Relaxed structures from a DFT study of one Li atom on free-standing monolayer 1H-WS2 with one W vacancy

They can include metastable forms and reference structures, such as a clean host or a free molecule. Learned potentials proposed many of the starting structures, and made any amorphous part.

A slab (LiS54W26, net moment 1 μB), relaxed in r2SCAN+rVV10:
81
Lattice="14.2655 8.2362 0 -14.2655 8.2362 0 0 0 17" pbc="T T F"
S -12.54 7.247 6.127
S 3.114 1.802 6.188
S 0 1.906 6.198
S -4.738 4.561 6.199
S -1.591 4.605 6.203
S 1.58 4.633 6.181
S 4.738 4.568 6.182
S 7.908 4.565 6.2
S -9.437 7.287 6.165
S -6.317 7.309 6.185
S -3.165 7.337 6.192
S 3.163 7.341 6.183
S 6.333 7.308 6.193
S 9.498 7.308 6.237
S -0.007 7.353 6.186
S 11.124 10.044 6.243
S -7.942 10.061 6.182
S -4.768 10.066 6.198
S -1.592 10.093 6.197
S 1.571 10.09 6.184
S 4.774 10.055 6.183
S 7.942 10.052 6.201
S -3.205 12.799 6.219
S 3.219 12.774 6.172
S 6.376 12.788 6.179
S -0.013 12.88 6.224
S -1.554 15.564 6.343
W 4.722 2.73 7.737
W 1.509 2.798 7.734
W 3.17 5.512 7.747
W -11.063 8.153 7.701
W -7.901 8.227 7.744
W 1.579 8.261 7.749
W 3.185 10.964 7.743
W 1.669 13.736 7.74
W 4.796 13.701 7.737
W -1.561 2.778 7.78
W -6.324 5.48 7.754
W -3.172 5.514 7.761
W 0 5.532 7.754
W 6.317 5.476 7.757
W -4.753 8.235 7.757
W 4.751 8.234 7.751
W 7.894 8.232 7.771
W 11.085 8.213 7.811
W -1.586 8.261 7.758
W -6.365 10.969 7.758
W -3.187 10.97 7.773
W -0.006 11.012 7.756
W 6.355 10.971 7.756
W 9.513 10.974 7.776
W -4.785 13.697 7.785
W -1.665 13.751 7.791
S -3.156 1.851 9.343
S 0.008 1.901 9.312
S -7.906 4.564 9.318
S -4.748 4.582 9.327
S -1.583 4.628 9.324
S 1.585 4.62 9.311
S 4.726 4.554 9.311
S -9.474 7.296 9.294
S -6.331 7.312 9.317
S -3.166 7.341 9.325
S 3.16 7.337 9.313
S 6.308 7.304 9.325
S 9.437 7.292 9.345
S 0.001 7.354 9.32
S -11.159 10.016 9.256
S -7.961 10.054 9.31
S -4.78 10.055 9.327
S -1.58 10.085 9.328
S 1.582 10.088 9.313
S 4.762 10.059 9.315
S 7.919 10.062 9.335
S -6.383 12.785 9.332
S 3.219 12.781 9.303
S 0.018 12.867 9.297
S 1.664 15.503 9.266
S -3.215 12.776 9.353
S -1.636 15.521 9.402
Li 11.085 8.142 10.873

A slab (LiS54W26, net moment 1 μB), relaxed in r2SCAN+rVV10:
81
Lattice="14.2655 8.2362 0 -14.2655 8.2362 0 0 0 17" pbc="T T F"
S -7.891 4.555 6.398
S -4.732 4.558 6.42
S 1.574 4.609 6.435
S 4.731 4.562 6.409
S 7.904 4.569 6.411
S -12.572 7.257 6.443
S -9.454 7.296 6.403
S -6.32 7.308 6.397
S -3.161 7.335 6.405
S -0.005 7.341 6.412
S 3.161 7.335 6.402
S 6.332 7.306 6.405
S -7.952 10.066 6.405
S -4.773 10.066 6.402
S -1.585 10.093 6.409
S 1.571 10.089 6.405
S 4.776 10.054 6.397
S 7.952 10.055 6.42
S -3.208 12.801 6.433
S 3.221 12.773 6.402
S -3.128 1.805 6.495
S 3.103 1.8 6.456
S -1.585 4.584 6.453
S 9.501 7.315 6.452
S -0.009 12.885 6.455
S 0.002 1.808 6.607
S -1.573 15.561 6.598
W -4.745 2.739 8.007
W 4.725 2.735 7.979
W 1.529 2.813 8.029
W -9.464 5.463 7.967
W -6.321 5.48 7.97
W -3.177 5.521 7.985
W -0.003 5.535 8
W 3.174 5.516 7.977
W 6.316 5.477 7.973
W 9.47 5.47 7.999
W -11.039 8.167 7.979
W -7.895 8.23 7.963
W -4.754 8.238 7.964
W 4.754 8.233 7.964
W 7.895 8.226 7.984
W -1.585 8.263 7.973
W 1.58 8.26 7.97
W -6.364 10.973 7.969
W -3.191 10.965 7.977
W -0.006 11.013 7.978
W 3.19 10.957 7.964
W 6.358 10.969 7.97
W -1.675 13.741 8.025
W 1.676 13.714 7.976
W -1.585 2.792 8.069
W 11.053 8.213 8.068
S -7.895 4.558 9.537
S 4.737 4.567 9.542
S 7.883 4.552 9.546
S -9.431 7.29 9.532
S -6.321 7.313 9.531
S 3.167 7.348 9.534
S 6.311 7.305 9.54
S -3.171 7.353 9.54
S -0.001 7.368 9.547
S -11.131 10.027 9.531
S -7.943 10.057 9.533
S -4.78 10.055 9.534
S -1.587 10.087 9.541
S 1.583 10.086 9.533
S 4.771 10.053 9.531
S 3.236 12.758 9.533
S 0.015 12.865 9.527
S -4.751 4.587 9.551
S -1.606 4.666 9.575
S 1.6 4.662 9.565
S -12.484 7.207 9.59
S 9.42 7.292 9.574
S 7.917 10.057 9.551
S 11.084 10.071 9.6
S -3.239 12.754 9.564
S -0.003 2.078 9.703
S 12.463 7.198 9.699
Li 0.011 16.464 10.603

A slab (LiS54W26, net moment 1 μB), relaxed in r2SCAN+rVV10:
81
Lattice="14.2655 8.2362 0 -14.2655 8.2362 0 0 0 17" pbc="T T F"
S -3.157 1.821 6.946
S 0.001 1.923 6.941
S -7.895 4.557 6.931
S -4.742 4.573 6.933
S -1.593 4.623 6.935
S 1.586 4.634 6.931
S 4.735 4.565 6.933
S 7.894 4.561 6.932
S -12.558 7.249 6.931
S -9.446 7.292 6.931
S -6.323 7.312 6.933
S -3.167 7.343 6.932
S 3.165 7.339 6.934
S 6.323 7.306 6.932
S 9.464 7.303 6.936
S -0.003 7.354 6.932
S -7.946 10.062 6.936
S -4.774 10.061 6.934
S -1.585 10.089 6.933
S 1.578 10.086 6.935
S 4.772 10.054 6.933
S 7.934 10.056 6.934
S -3.223 12.78 6.93
S 3.229 12.769 6.93
S -1.67 15.506 6.94
S -11.142 10.033 6.963
S 0.005 12.871 6.965
W -4.747 2.74 8.499
W 4.728 2.736 8.5
W -1.583 2.793 8.499
W 1.528 2.818 8.5
W -9.468 5.465 8.5
W -6.321 5.481 8.499
W -3.175 5.518 8.499
W -0.002 5.533 8.499
W 3.172 5.512 8.5
W 6.317 5.478 8.5
W 9.472 5.47 8.499
W -11.032 8.163 8.501
W -7.899 8.23 8.5
W -4.754 8.238 8.499
W 4.754 8.233 8.5
W 7.898 8.226 8.499
W 11.052 8.21 8.499
W -1.586 8.262 8.499
W 1.582 8.259 8.499
W -6.362 10.972 8.5
W -3.188 10.968 8.499
W -0.005 11.01 8.5
W 3.188 10.961 8.5
W 6.357 10.969 8.5
W -1.681 13.738 8.5
W 1.684 13.71 8.501
Li 0.005 16.464 8.501
S -11.142 10.033 10.037
S 0.004 12.871 10.035
S -3.157 1.821 10.052
S 0 1.923 10.058
S -7.894 4.557 10.068
S -4.742 4.573 10.065
S -1.593 4.623 10.063
S 1.585 4.634 10.068
S 4.735 4.565 10.066
S 7.895 4.561 10.067
S -12.557 7.249 10.07
S -9.446 7.292 10.069
S -6.322 7.312 10.066
S -3.167 7.342 10.066
S 3.164 7.339 10.065
S 6.323 7.307 10.067
S 9.464 7.303 10.063
S 12.594 7.27 10.06
S -0.003 7.354 10.066
S -7.946 10.062 10.064
S -4.774 10.061 10.065
S -1.586 10.088 10.065
S 1.578 10.086 10.064
S 4.772 10.054 10.066
S 7.934 10.056 10.065
S -3.224 12.78 10.069
S 3.229 12.769 10.07
